Relaxed point defects in YTa7O19 (P-6c2)

Each is one defect in a periodic cell, named by the atoms that it adds and removes. Nearby atoms may have rearranged, and its site needn't be the most stable one. Unless it was free, the lattice is the bulk crystal's, which may come from another functional.

Y in place of one O atom (O113Ta42Y7, charge -1), loosely relaxed in r2SCAN:
162
Lattice="9.3167 5.379 0 0 10.758 0 0 0 19.904" pbc="T T T"
Ta 3.101 8.964 0.009
O 1.681 3.835 1.028
O 8.703 7.38 1.026
O 8.257 10.294 1.027
O 5.188 4.896 1.066
O 2.471 7.415 1.077
O 4.753 9.193 1.08
O 2.078 10.285 1.082
O 5.593 12.802 1.067
O 7.858 14.583 1.066
O 3.15 5.489 2.564
O 0.078 10.664 2.578
O 6.092 10.734 2.562
O 3.928 3.227 3.023
Ta 2.003 3.827 2.987
O 7.055 5.75 3.026
Ta 8.535 7.126 2.992
O 4.91 7.168 3.023
O 0.62 8.272 3.018
O 7.148 8.62 3.047
Ta 8.101 10.56 2.992
O 3.778 11.418 3.023
O 7.648 12.535 3.021
O 1.376 1.887 3.053
Ta 5.103 5.209 3.088
O 0.784 5.605 3.066
Ta 2.132 7.173 3.079
Ta 5.122 9.031 3.081
Ta 2.048 10.705 3.079
Ta 5.386 12.579 3.084
Ta 8.163 14.507 3.088
O 3.093 8.957 3.213
O 6.213 3.591 3.312
O 2.46 6.947 4.939
O 5.165 9.422 4.942
O 1.688 10.529 4.94
Y 0.022 3.599 5.003
O 2.195 3.985 4.984
O 4.837 5.19 4.976
O 8.582 6.899 4.989
O 7.877 10.637 4.989
O 5.525 12.339 4.976
O 8.295 14.741 4.976
O 3.103 8.965 6.625
O 6.212 14.341 6.672
Ta 2.244 7.172 6.837
Ta 5.089 9.118 6.845
Ta 1.985 10.62 6.841
O 1.521 1.797 6.851
O 3.903 3.116 6.95
Ta 5.097 5.235 6.866
O 0.796 5.792 6.85
O 6.967 5.813 6.932
O 4.699 7.19 6.905
O 0.764 8.463 6.912
O 6.997 8.538 6.863
O 3.85 11.232 6.906
Ta 5.343 12.554 6.86
O 7.773 12.58 6.942
Ta 8.197 14.492 6.864
Ta 2.036 3.751 6.971
Ta 8.432 7.126 6.973
Ta 8.164 10.656 6.974
O 3.13 5.414 7.348
O 9.314 8.964 7.26
O 0.018 10.723 7.355
O 6.169 10.76 7.359
O 2.518 7.407 8.845
O 4.745 9.23 8.844
O 2.056 10.255 8.843
O 5.162 4.892 8.88
O 5.617 12.784 8.874
O 7.862 14.611 8.879
O 1.814 3.807 9.007
O 8.602 7.286 9.007
O 8.226 10.432 9.008
Ta 0.001 3.587 9.83
Ta 6.211 3.586 9.933
Ta 3.102 8.964 9.918
Y 3.137 5.378 10.026
Y 6.197 10.786 10.024
Y 9.298 16.111 10.025
O 0.61 2.086 11.068
O 4.585 3.849 11.082
O 0.995 4.865 11.068
O 7.254 4.858 11.083
O 3.696 7.428 11.069
O 1.474 9.216 11.066
O 7.707 9.185 11.065
O 4.14 10.244 11.066
O 6.791 12.805 11.083
O 3.104 5.383 12.526
O 0.004 10.758 12.526
O 6.208 10.755 12.525
Ta 0.873 1.806 13.008
O 2.341 3.132 13.003
Ta 1.103 5.228 13.009
O 5.444 5.844 13.004
O 1.534 7.172 12.99
Ta 3.974 7.175 13.041
O 7.749 7.162 12.999
O 5.439 8.503 12.992
Ta 1.119 9.098 13.041
Ta 7.337 9.092 13.007
Ta 4.219 10.609 13.041
O 2.345 11.23 12.986
O 8.544 11.231 13
O 4.649 12.551 13.006
O 8.542 13.888 13.008
Ta 4.226 3.729 13.05
Ta 7.332 5.226 13.051
Ta 7.071 12.55 13.052
O -0.001 3.587 13.292
O 6.212 3.588 13.291
O 3.105 8.967 13.28
O 0.627 1.545 14.906
O 4.137 4.079 14.927
O 7.681 5.138 14.926
O 1.455 5.153 14.906
O 3.724 6.929 14.922
O 1.032 9.442 14.921
O 7.234 9.438 14.906
O 4.557 10.524 14.921
O 6.817 12.298 14.927
O 0.001 3.588 16.57
O 6.212 3.588 16.576
O 3.105 8.966 16.582
Ta 0.861 1.788 16.77
O 2.329 3.13 16.825
Ta 4.22 3.716 16.799
Ta 1.127 5.227 16.769
Ta 7.325 5.239 16.796
O 5.452 5.86 16.848
O 1.541 7.173 16.843
Ta 3.97 7.173 16.796
O 7.754 7.176 16.826
O 5.435 8.512 16.84
Ta 1.118 9.104 16.796
Ta 7.328 9.113 16.77
Ta 4.224 10.606 16.795
O 2.341 11.224 16.842
O 8.552 11.22 16.829
Ta 7.085 12.55 16.799
O 8.551 13.877 16.847
O 4.635 12.549 16.85
O 0 0.001 17.294
O 3.107 5.38 17.295
O 6.21 10.759 17.297
O 0.6 2.041 18.763
O 4.571 3.86 18.772
O 1.042 4.878 18.767
O 7.269 4.871 18.771
O 3.694 7.415 18.784
O 1.465 9.231 18.784
O 7.674 9.217 18.766
O 4.152 10.248 18.784
O 6.796 12.788 18.773
Ta 0 3.588 19.853
Ta 6.213 3.589 19.901
Y 3.128 5.392 19.857
Y 6.189 10.769 19.856
Y 9.315 16.114 19.854

Y in place of one O atom (O113Ta42Y7, charge +2, atomic moments summing to 0.8 μB), loosely relaxed in r2SCAN:
162
Lattice="9.3167 5.379 0 0 10.758 0 0 0 19.904" pbc="T T T"
Y 6.14 7.176 0.764
O 5.207 5.09 1.019
O 4.904 9.099 1.016
O 1.61 3.831 1.122
O 2.513 7.411 1.072
O 2.165 10.248 1.084
O 8.264 10.325 1.076
O 5.6 12.843 1.111
O 7.852 14.591 1.064
O 0.031 0.064 2.447
O 3.099 5.371 2.605
O 6.235 10.777 2.608
O 6.91 8.369 2.694
O 6.986 5.798 2.928
O 4.701 7.164 2.859
O 1.568 1.803 3.034
O 0.786 5.947 3.016
Ta 8.512 7.227 2.971
O 0.824 8.626 3.03
Ta 8.267 10.755 3.044
O 3.906 11.202 3.035
O 7.801 12.642 3.02
O 3.9 3.162 3.054
Ta 1.97 3.724 3.08
Ta 2.283 7.206 3.068
Ta 5.112 9.186 3.124
Ta 1.985 10.601 3.084
Ta 5.356 12.562 3.113
Ta 8.2 14.596 3.064
Ta 5.05 5.183 3.157
O 6.212 3.602 3.27
O 3.167 8.977 3.254
O 9.286 9.031 3.256
O 8.612 6.941 4.902
O 2.527 6.969 4.941
O 1.697 10.539 4.947
O 7.898 10.55 4.924
O 8.283 14.848 4.946
O 2.063 4.08 4.956
O 4.819 5.237 4.997
O 5.279 9.35 4.961
O 5.594 12.328 4.969
O 0.014 3.605 6.62
O 6.211 3.593 6.629
O 3.148 8.972 6.604
Ta 1.999 3.749 6.836
Ta 2.257 7.188 6.839
Ta 8.497 7.18 6.776
Ta 2.007 10.61 6.85
Ta 8.215 10.637 6.813
Ta 8.201 14.515 6.839
O 1.556 1.798 6.856
O 3.873 3.116 6.903
Ta 5.132 5.255 6.915
O 7.009 5.828 6.907
O 0.784 5.865 6.865
O 0.798 8.535 6.878
O 7.002 8.498 6.911
Ta 5.132 9.101 6.904
O 3.888 11.225 6.897
Ta 5.348 12.561 6.868
O 7.801 12.575 6.878
O 4.703 7.181 6.958
O 0.017 0.01 7.328
O 3.117 5.39 7.33
O 6.232 10.769 7.331
O 1.644 3.872 8.834
O 2.541 7.429 8.828
O 8.757 7.415 8.831
O 2.071 10.254 8.837
O 8.278 10.26 8.83
O 5.646 12.797 8.844
O 7.846 14.627 8.834
O 5.165 4.879 8.875
O 4.763 9.248 8.856
Y 9.314 5.401 9.915
Ta 9.314 8.959 9.911
Y 3.096 5.375 9.964
Ta 3.105 8.969 9.958
Y 6.235 10.76 9.955
Ta 6.227 14.343 9.966
O 0.581 2.03 11.081
O 4.584 3.851 11.081
O 1.059 4.849 11.081
O 7.286 4.859 11.075
O 3.675 7.409 11.074
O 1.466 9.24 11.064
O 7.683 9.233 11.068
O 4.165 10.239 11.076
O 6.802 12.784 11.074
O 3.113 5.373 12.589
O 0.006 10.749 12.604
O 6.211 10.753 12.58
Ta 0.869 1.786 13.041
O 2.334 3.127 13.024
Ta 1.124 5.207 13.05
O 5.454 5.848 13.012
O 1.534 7.153 13.02
O 7.752 7.168 13.01
O 5.445 8.504 13.022
Ta 1.118 9.082 13.033
Ta 7.339 9.103 13.035
O 2.349 11.233 13.023
O 8.546 11.203 13.024
O 4.65 12.545 13.02
Ta 7.081 12.543 13.047
O 8.552 13.863 13.013
Ta 4.228 3.716 13.063
Ta 7.332 5.23 13.053
Ta 3.979 7.168 13.052
Ta 4.224 10.604 13.058
O -0.001 3.574 13.283
O 3.104 8.959 13.271
O 6.219 14.342 13.287
O 7.66 5.134 14.948
O 3.729 6.935 14.948
O 1.054 9.416 14.936
O 6.824 12.311 14.946
O 0.636 1.592 14.976
O 4.137 4.027 14.965
O 1.407 5.099 14.966
O 7.269 9.396 14.968
O 4.539 10.502 14.956
O 6.191 3.589 16.685
O 3.115 8.932 16.701
Ta 0.83 1.758 16.83
Ta 4.186 3.688 16.831
Ta 1.106 5.236 16.824
Ta 7.337 5.21 16.808
O 5.461 5.859 16.84
Ta 3.982 7.132 16.811
O 5.436 8.509 16.85
O 9.297 8.956 16.8
Ta 1.118 9.101 16.786
Ta 7.309 9.093 16.812
Ta 4.229 10.587 16.824
Ta 7.064 12.543 16.797
O 2.315 3.08 16.91
O 1.529 7.165 16.875
O 7.777 7.152 16.851
O 2.319 11.175 16.886
O 8.535 11.217 16.888
O 4.654 12.524 16.874
O 8.522 13.9 16.863
O 3.092 5.367 17.346
O 6.227 10.749 17.382
O 9.313 16.105 17.365
O 4.53 3.822 18.837
O 1.017 4.897 18.844
O 1.475 9.142 18.814
O 4.154 10.278 18.835
O 6.827 12.836 18.811
O 0.538 1.965 18.934
O 7.181 5.059 18.88
O 3.929 7.349 18.891
O 7.458 8.969 18.988
Y 3.016 5.334 19.895
Ta 9.268 8.946 19.88
Ta 3.095 8.957 19.854
Y 0.054 10.68 19.9
Y 6.213 10.83 19.891
Ta 6.207 14.339 19.877

Y in place of one O atom (O113Ta42Y7, charge +4, atomic moments summing to 0.6 μB), loosely relaxed in r2SCAN:
162
Lattice="9.3167 5.379 0 0 10.758 0 0 0 19.904" pbc="T T T"
Ta 0.002 3.579 0.011
Ta 6.202 3.584 0.013
Y 3.098 5.375 0.006
Ta 3.095 8.956 0.017
Y 6.196 10.754 0.023
Y 9.31 16.123 0.02
O 1.636 3.861 1.115
O 5.145 4.859 1.129
O 2.517 7.402 1.121
O 8.739 7.408 1.127
O 4.721 9.228 1.14
O 2.038 10.238 1.122
O 8.259 10.242 1.11
O 5.623 12.784 1.119
O 7.835 14.618 1.121
O 3.1 5.375 2.643
O 9.305 5.375 2.638
O 6.202 10.751 2.625
O 1.564 1.788 3.067
O 3.859 3.107 3.062
Ta 1.98 3.724 3.087
Ta 5.092 5.242 3.112
O 0.765 5.837 3.063
O 6.971 5.842 3.068
Ta 2.232 7.174 3.095
O 4.66 7.175 3.075
Ta 8.439 7.173 3.109
O 0.752 8.49 3.065
O 6.967 8.499 3.075
Ta 5.08 9.111 3.118
Ta 1.984 10.613 3.096
Ta 8.201 10.613 3.077
O 3.871 11.207 3.071
O 7.767 12.544 3.064
Ta 5.332 12.552 3.094
Ta 8.186 14.482 3.094
O 6.199 3.581 3.337
O 3.092 8.961 3.335
O 9.314 8.96 3.321
O 2.065 4.054 4.995
O 4.777 5.166 5.023
O 2.469 6.965 5.011
O 8.673 6.959 5.019
O 5.137 9.406 5.04
O 1.665 10.521 5.008
O 7.892 10.495 4.991
O 5.57 12.309 4.999
O 8.249 14.814 4.998
O 0.016 3.549 6.801
O 6.198 3.594 6.763
Ta 1.998 3.777 6.834
O 3.052 9 6.827
Ta 8.181 10.568 6.831
Ta 1.985 10.689 6.843
Ta 5.377 12.552 6.843
Ta 8.203 14.454 6.836
O 1.625 1.815 6.906
O 3.887 3.167 6.901
Ta 5.057 5.245 6.886
O 0.779 5.777 6.923
Ta 2.224 7.173 6.85
Ta 8.388 7.154 6.871
O 0.709 8.415 6.928
O 6.976 8.553 6.947
Ta 5.049 9.152 6.899
O 3.911 11.203 6.905
O 7.702 12.522 6.92
O 6.93 5.868 6.951
O 4.616 7.202 6.971
O 9.308 16.108 7.409
O 3.072 5.403 7.472
O 6.221 10.761 7.455
O 5.139 4.906 8.93
O 8.685 7.388 8.888
O 2.416 7.494 8.906
O 8.366 10.286 8.891
O 7.795 14.52 8.856
O 1.876 3.592 8.994
O 4.738 9.286 8.988
O 2.14 10.578 8.977
O 5.304 12.727 8.968
Ta 0.008 3.569 9.903
Y 9.216 5.326 9.908
Y 6.327 10.748 9.914
Ta 6.205 14.337 9.938
Y 3.114 5.461 9.954
Ta 3.044 8.972 9.951
Y 3.045 1.814 10.182
O 0.845 1.881 10.926
O 4.337 3.581 10.972
O 7.172 4.871 11.049
O 1.4 9.253 11.031
O 6.819 12.778 11.006
O 1.101 4.845 11.062
O 3.697 7.484 11.084
O 7.795 9.107 11.058
O 3.922 10.632 11.085
O 6.308 10.691 12.405
O 9.287 5.37 12.525
O 3.15 5.284 12.611
O 2.51 2.53 12.732
O 1.548 7.207 12.932
Ta 1.095 5.369 13.021
O 5.547 6.066 12.974
O 7.877 7.205 12.999
O 5.44 8.611 13.017
O 8.515 11.193 12.991
O 4.816 12.404 13.028
Ta 7.001 12.569 13.04
O 8.456 13.899 13.003
Ta 0.723 1.739 13.065
Ta 4.115 3.531 13.081
O 6.09 3.628 13.133
Ta 7.282 5.239 13.059
Ta 3.995 7.173 13.066
Ta 1.044 9.109 13.05
O 3.076 9.058 13.141
Ta 7.461 9.152 13.078
Ta 4.443 10.427 13.077
O 0.152 3.588 13.209
O 0.807 1.485 14.892
O 4.031 3.918 14.894
O 7.621 5.136 14.897
O 1.437 5.152 14.871
O 3.708 7.002 14.905
O 1.045 9.394 14.915
O 7.272 9.427 14.906
O 4.479 10.554 14.94
O 6.848 12.319 14.901
O 0.001 3.547 16.516
O 6.201 3.58 16.542
O 3.093 8.968 16.616
Ta 0.879 1.781 16.848
Ta 4.23 3.731 16.837
Ta 1.117 5.188 16.786
Ta 7.33 5.214 16.816
O 5.429 5.818 16.825
O 1.499 7.138 16.844
Ta 3.98 7.18 16.827
O 7.757 7.151 16.838
O 5.457 8.481 16.84
Ta 1.095 9.044 16.823
Ta 7.339 9.096 16.84
O 8.524 11.167 16.844
Ta 7.055 12.529 16.82
O 2.321 3.151 16.882
Ta 4.2 10.622 16.858
O 2.373 11.281 16.919
O 4.666 12.557 16.89
O 8.521 13.856 16.862
O 3.101 5.387 17.26
O 0.006 10.734 17.251
O 6.197 10.74 17.294
O 0.574 2.015 18.796
O 4.566 3.866 18.798
O 1.045 4.835 18.772
O 7.256 4.854 18.784
O 3.682 7.405 18.791
O 1.458 9.227 18.795
O 7.683 9.212 18.791
O 4.165 10.231 18.82
O 6.775 12.792 18.793

Y in place of one Ta atom (O114Ta41Y7, charge -2), loosely relaxed in r2SCAN:
162
Lattice="9.3167 5.379 0 0 10.758 0 0 0 19.904" pbc="T T T"
Ta 6.21 3.586 0.015
Y 3.146 5.402 0
Y 0 10.711 0.001
Y 6.171 10.781 0.001
O 1.948 3.839 1.095
O 5.181 4.866 1.143
O 8.566 7.15 1.096
O 2.558 7.415 1.119
O 4.719 9.267 1.119
O 2.036 10.215 1.12
O 8.121 10.525 1.097
O 5.617 12.812 1.142
O 7.832 14.597 1.142
O 3.132 5.405 2.695
O 0.009 10.719 2.695
O 6.174 10.768 2.696
O 1.564 1.783 3.03
Ta 2.006 3.725 3.01
O 0.784 5.839 3.028
Ta 8.427 7.162 3.01
O 6.961 8.498 3.029
O 9.315 8.963 3.018
Ta 8.203 10.646 3.011
O 3.886 3.121 3.117
Ta 5.098 5.235 3.132
O 6.978 5.818 3.118
Ta 2.241 7.177 3.104
O 4.697 7.179 3.063
O 0.751 8.461 3.059
Ta 5.088 9.116 3.105
Ta 1.991 10.619 3.104
O 3.857 11.238 3.06
Ta 5.347 12.558 3.133
O 7.762 12.566 3.119
Ta 8.191 14.493 3.132
O 3.104 8.965 3.321
O 6.21 3.585 3.36
O 2.004 4.039 4.959
O 4.766 5.148 5.013
O 2.481 6.952 4.99
O 8.705 7 4.959
O 5.156 9.436 4.991
O 1.678 10.509 4.991
O 7.925 10.474 4.959
O 5.58 12.307 5.013
O 8.288 14.818 5.013
O 6.21 3.585 6.672
O 3.104 8.963 6.679
O 9.316 8.963 6.711
Ta 1.982 3.753 6.82
Ta 8.469 7.167 6.819
Ta 8.187 10.604 6.823
O 1.563 1.796 6.89
O 3.866 3.119 6.917
Ta 5.103 5.244 6.88
O 0.77 5.831 6.89
O 6.987 5.839 6.913
Ta 2.231 7.17 6.86
O 4.678 7.175 6.928
O 0.76 8.485 6.932
O 6.979 8.498 6.893
Ta 5.099 9.109 6.861
Ta 1.992 10.627 6.862
O 3.872 11.221 6.93
O 7.774 12.547 6.911
Ta 5.339 12.557 6.879
Ta 8.198 14.484 6.879
O 3.103 5.381 7.355
O 0.003 10.757 7.353
O 6.209 10.754 7.356
O 1.642 3.856 8.847
O 8.729 7.406 8.847
O 8.261 10.257 8.847
O 5.158 4.875 8.86
O 2.507 7.404 8.853
O 4.754 9.227 8.853
O 2.054 10.266 8.853
O 5.628 12.79 8.859
O 7.849 14.616 8.858
Ta 3.104 8.965 9.938
Ta -0.001 3.586 9.952
Ta 6.21 3.587 9.966
Y 3.069 5.359 9.952
Y 9.315 5.419 9.952
Y 6.244 10.739 9.952
O 4.558 3.846 11.05
O 7.264 4.884 11.05
O 3.689 7.41 11.044
O 1.463 9.234 11.043
O 4.16 10.248 11.043
O 0.587 2.028 11.057
O 1.056 4.874 11.056
O 7.669 9.232 11.056
O 6.808 12.785 11.051
O 9.313 5.38 12.549
O 6.213 10.762 12.549
O 3.108 5.376 12.551
O 2.329 3.13 13.014
Ta 4.215 3.718 13.041
Ta 7.33 5.239 13.044
O 5.454 5.857 12.971
O 1.539 7.166 12.988
Ta 3.98 7.174 13.024
O 7.755 7.174 13.012
O 5.442 8.512 12.992
Ta 1.116 9.095 13.023
Ta 4.218 10.613 13.025
O 2.337 11.229 12.986
O 8.552 11.222 13.01
Ta 7.085 12.545 13.042
O 4.637 12.551 12.972
O 8.547 13.879 12.975
Ta 0.847 1.786 13.083
Ta 1.134 5.217 13.084
Ta 7.332 9.123 13.082
O 0 3.588 13.192
O 6.211 3.589 13.224
O 3.105 8.966 13.229
O 0.609 1.625 14.943
O 4.16 4.049 14.912
O 1.395 5.098 14.944
O 7.642 5.132 14.913
O 3.733 6.931 14.89
O 1.031 9.435 14.89
O 7.314 9.415 14.944
O 4.553 10.53 14.891
O 6.83 12.335 14.912
O 3.106 8.967 16.545
O 6.21 3.588 16.584
Ta 4.222 3.724 16.799
Ta 7.33 5.226 16.8
O 5.471 5.876 16.844
O 1.554 7.186 16.785
Ta 3.968 7.175 16.771
O 5.42 8.512 16.783
Ta 1.121 9.105 16.771
Ta 4.222 10.606 16.771
O 2.346 11.212 16.786
O 4.615 12.557 16.844
Ta 7.075 12.551 16.799
O 8.552 13.862 16.84
Ta 0.885 1.78 16.893
O 2.342 3.136 16.874
O 0 3.589 16.885
Ta 1.119 5.256 16.893
O 7.755 7.159 16.875
Ta 7.305 9.088 16.892
O 8.545 11.24 16.875
O 3.143 5.391 17.205
O 6.184 10.785 17.203
O 9.308 16.102 17.205
O 0.753 1.771 18.808
O 4.594 3.889 18.784
O 7.281 4.835 18.785
O 1.199 5.144 18.808
O 3.697 7.434 18.761
O 1.481 9.218 18.761
O 7.366 9.221 18.807
O 4.136 10.245 18.762
O 6.755 12.795 18.784
Y -0.001 3.587 19.902
Ta 3.105 8.966 19.886

Y in place of one Ta atom (O114Ta41Y7, charge -1, atomic moments summing to 0.9 μB), relaxed in r2SCAN:
162
Lattice="9.3167 5.379 0 0 10.758 0 0 0 19.904" pbc="T T T"
Ta 6.211 3.586 0.018
Y 3.157 5.408 0.005
Y 9.314 8.966 -0.002
Y 0.001 10.701 -0.001
Y 6.168 10.783 0.002
O 1.945 3.85 1.104
O 5.182 4.865 1.144
O 8.587 7.144 1.105
O 2.561 7.418 1.121
O 4.717 9.27 1.123
O 2.039 10.216 1.122
O 8.122 10.522 1.099
O 5.621 12.811 1.145
O 7.831 14.598 1.144
O 3.136 5.405 2.688
O 0.016 10.715 2.694
O 6.177 10.764 2.7
O 1.561 1.789 3.033
Ta 2.006 3.726 3.027
O 0.785 5.839 3.028
Ta 8.43 7.159 3.026
O 6.956 8.485 3.026
O 9.309 8.969 3.024
Ta 8.199 10.65 3.017
O 3.884 3.119 3.118
Ta 5.098 5.232 3.135
O 6.981 5.815 3.12
Ta 2.243 7.174 3.104
O 4.696 7.179 3.063
O 0.744 8.449 3.057
Ta 5.084 9.115 3.103
Ta 1.997 10.626 3.102
O 3.859 11.239 3.06
Ta 5.349 12.558 3.135
O 7.762 12.568 3.12
Ta 8.186 14.497 3.135
O 3.097 8.967 3.325
O 6.207 3.586 3.362
O 2.005 4.044 4.962
O 4.762 5.149 5.011
O 2.482 6.949 4.987
O 8.711 6.998 4.96
O 5.153 9.435 4.987
O 1.676 10.512 4.985
O 7.918 10.47 4.957
O 5.581 12.306 5.01
O 8.29 14.82 5.011
O 6.209 3.585 6.667
O 3.102 8.964 6.661
O 9.315 8.962 6.702
Ta 1.983 3.753 6.828
Ta 8.468 7.167 6.827
Ta 8.186 10.604 6.824
O 1.562 1.796 6.888
O 3.864 3.118 6.917
Ta 5.103 5.245 6.88
O 0.771 5.829 6.888
O 6.986 5.841 6.91
Ta 2.228 7.169 6.862
O 4.679 7.175 6.927
O 0.759 8.483 6.93
O 6.978 8.498 6.891
Ta 5.098 9.107 6.863
Ta 1.993 10.629 6.865
O 3.872 11.222 6.928
O 7.775 12.546 6.907
Ta 5.338 12.557 6.879
Ta 8.197 14.483 6.878
O 3.104 5.382 7.354
O 0.004 10.756 7.352
O 6.208 10.754 7.353
O 1.639 3.857 8.845
O 2.511 7.408 8.849
O 8.73 7.407 8.845
O 4.749 9.229 8.848
O 2.054 10.262 8.849
O 8.26 10.253 8.843
O 5.157 4.874 8.858
O 5.63 12.789 8.858
O 7.848 14.618 8.857
Y 3.075 5.363 9.95
Ta 3.104 8.965 9.941
Ta 6.21 3.587 9.963
Y 9.315 5.413 9.952
Ta 9.314 8.966 9.952
Y 6.24 10.741 9.951
O 3.687 7.411 11.046
O 1.464 9.235 11.044
O 4.162 10.246 11.045
O 0.584 2.03 11.059
O 4.561 3.848 11.053
O 1.055 4.873 11.058
O 7.263 4.879 11.054
O 7.672 9.235 11.06
O 6.804 12.788 11.055
O 9.313 5.379 12.549
O 3.109 5.377 12.551
O 6.212 10.762 12.551
O 2.329 3.131 13.015
Ta 4.214 3.717 13.038
Ta 7.329 5.241 13.042
O 5.455 5.859 12.973
O 1.538 7.166 12.991
Ta 3.981 7.175 13.024
O 7.756 7.175 13.015
O 5.444 8.511 12.997
Ta 1.115 9.095 13.023
Ta 4.217 10.613 13.024
O 2.337 11.231 12.987
O 8.552 11.223 13.012
Ta 7.086 12.547 13.04
O 4.636 12.552 12.975
O 8.546 13.879 12.976
Ta 0.847 1.785 13.076
Ta 1.134 5.218 13.075
Ta 7.332 9.124 13.079
O 0.001 3.589 13.201
O 6.209 3.589 13.241
O 3.105 8.967 13.235
O 0.605 1.622 14.942
O 4.155 4.05 14.918
O 1.401 5.094 14.943
O 7.645 5.132 14.916
O 3.732 6.928 14.892
O 1.028 9.438 14.892
O 7.314 9.422 14.947
O 4.554 10.529 14.893
O 6.829 12.337 14.917
O 3.102 8.968 16.542
O 6.203 3.592 16.58
Ta 4.218 3.715 16.802
Ta 7.334 5.223 16.798
O 5.478 5.89 16.845
O 1.557 7.183 16.784
Ta 3.961 7.179 16.768
O 5.416 8.513 16.783
Ta 1.122 9.106 16.768
Ta 4.223 10.603 16.769
O 2.348 11.214 16.785
O 4.613 12.554 16.844
Ta 7.075 12.555 16.801
O 8.55 13.865 16.84
Ta 0.885 1.778 16.878
O 2.334 3.138 16.87
Ta 1.121 5.255 16.875
O 7.751 7.158 16.877
O 9.307 8.968 16.882
Ta 7.298 9.091 16.887
O 8.553 11.249 16.877
O 3.152 5.388 17.208
O 6.188 10.786 17.2
O 9.31 16.1 17.211
O 0.746 1.769 18.8
O 4.595 3.887 18.781
O 7.28 4.831 18.782
O 1.217 5.127 18.797
O 3.696 7.435 18.759
O 1.483 9.218 18.759
O 7.369 9.222 18.805
O 4.139 10.243 18.759
O 6.753 12.795 18.78
Ta 3.105 8.966 19.884

Ta in place of one O atom (O113Ta43Y6, charge +1), loosely relaxed in r2SCAN:
162
Lattice="9.3167 5.379 0 0 10.758 0 0 0 19.904" pbc="T T T"
Ta 6.213 3.586 0.002
O 1.652 3.82 1.039
O 8.698 7.416 1.04
O 8.285 10.278 1.042
O 5.186 4.895 1.103
O 2.535 7.408 1.097
O 4.737 9.243 1.097
O 2.048 10.236 1.097
O 5.597 12.798 1.103
O 7.857 14.581 1.102
O 3.162 5.419 2.592
O 0.013 10.688 2.589
O 6.145 10.778 2.591
O 1.399 1.835 2.98
Ta 1.955 3.783 2.957
O 0.814 5.662 2.983
O 4.783 7.211 3.043
Ta 8.52 7.177 2.96
O 0.741 8.384 3.039
O 7.106 8.625 2.983
Ta 8.162 10.56 2.962
O 3.799 11.274 3.045
O 3.824 3.11 3.091
Ta 5.148 5.274 3.096
O 7.016 5.874 3.099
Ta 2.236 7.155 3.085
Ta 5.095 9.123 3.086
Ta 1.98 10.615 3.085
O 7.795 12.51 3.1
Ta 5.295 12.579 3.096
Ta 8.198 14.438 3.097
O 6.21 3.585 3.272
O 3.103 8.955 3.28
Ta 0.005 3.588 4.891
O 2.017 4.006 4.978
O 4.799 5.15 4.973
O 2.467 6.901 4.954
O 8.672 7.021 4.985
O 5.208 9.446 4.955
O 1.639 10.543 4.954
O 7.951 10.493 4.989
O 5.569 12.329 4.974
O 8.276 14.794 4.974
O 3.105 8.965 6.582
O 6.209 3.584 6.661
Ta 2.254 7.179 6.847
Ta 1.982 10.607 6.85
O 1.54 1.791 6.874
O 3.869 3.105 6.933
Ta 5.094 5.243 6.857
O 0.788 5.822 6.881
O 6.973 5.838 6.924
O 4.676 7.186 6.892
O 0.773 8.49 6.898
O 6.98 8.516 6.889
Ta 5.082 9.126 6.85
O 3.862 11.214 6.895
Ta 5.338 12.551 6.854
O 7.791 12.564 6.93
Ta 8.2 14.498 6.858
Ta 2.013 3.734 6.97
Ta 8.428 7.152 6.976
Ta 8.19 10.656 6.98
O 9.312 8.968 7.073
O 3.12 5.392 7.332
O 0.003 10.741 7.344
O 6.192 10.766 7.34
O 2.532 7.412 8.829
O 4.735 9.243 8.829
O 2.051 10.242 8.829
O 5.622 12.786 8.85
O 1.741 3.832 8.945
O 5.156 4.882 8.852
O 8.658 7.334 8.948
O 8.237 10.36 8.949
O 7.855 14.616 8.852
Ta 6.21 3.586 9.944
Ta 3.104 8.965 9.94
Ta 0.001 3.586 9.976
Y 3.138 5.382 10.007
Y 6.19 10.787 10.006
Y 9.301 16.106 10.007
O 0.612 2.063 11.069
O 4.58 3.853 11.066
O 1.016 4.877 11.069
O 7.258 4.861 11.067
O 3.695 7.421 11.059
O 1.469 9.222 11.057
O 7.687 9.196 11.067
O 4.146 10.248 11.057
O 6.79 12.8 11.067
O 0.002 0.004 12.53
O 3.102 5.38 12.53
O 6.213 10.756 12.529
Ta 0.874 1.795 13.045
O 2.336 3.13 13.005
Ta 1.112 5.235 13.045
O 5.445 5.845 12.996
O 1.537 7.172 12.997
Ta 3.973 7.171 13.043
O 7.749 7.168 13.001
O 5.439 8.505 12.998
Ta 1.117 9.102 13.043
Ta 7.327 9.095 13.042
Ta 4.224 10.61 13.045
O 2.343 11.229 12.996
O 8.55 11.229 13.001
O 4.648 12.55 12.997
O 8.543 13.888 12.999
Ta 4.225 3.726 13.051
Ta 7.33 5.228 13.052
Ta 7.075 12.551 13.052
O 0 3.588 13.273
O 6.212 3.588 13.274
O 3.105 8.967 13.26
O 0.614 1.547 14.92
O 4.139 4.065 14.928
O 1.46 5.141 14.92
O 7.669 5.143 14.928
O 3.723 6.927 14.92
O 1.032 9.444 14.92
O 7.243 9.448 14.919
O 4.562 10.523 14.92
O 6.828 12.306 14.928
O 0.001 3.588 16.605
O 6.212 3.588 16.592
O 3.106 8.967 16.593
Ta 0.872 1.786 16.783
O 2.332 3.129 16.846
Ta 4.223 3.723 16.803
Ta 1.123 5.238 16.781
Ta 7.33 5.232 16.802
O 1.541 7.174 16.84
Ta 3.972 7.169 16.792
O 7.75 7.173 16.847
O 5.437 8.507 16.837
Ta 1.116 9.105 16.793
Ta 7.321 9.102 16.781
Ta 4.227 10.61 16.792
O 2.344 11.227 16.84
O 8.554 11.227 16.847
Ta 7.08 12.55 16.802
O 5.45 5.851 16.855
O 4.643 12.551 16.857
O 8.546 13.884 16.853
O 0.002 0.002 17.306
O 3.106 5.381 17.306
O 6.211 10.757 17.306
O 0.61 2.026 18.783
O 4.577 3.864 18.793
O 1.049 4.897 18.784
O 7.271 4.862 18.793
O 3.702 7.413 18.786
O 1.463 9.224 18.787
O 7.656 9.218 18.783
O 4.151 10.256 18.787
O 6.787 12.79 18.792
Ta -0.001 3.589 19.79
Y 3.15 5.405 19.864
Ta 3.105 8.963 19.896
Y 0.002 10.707 19.864
Y 6.166 10.781 19.861
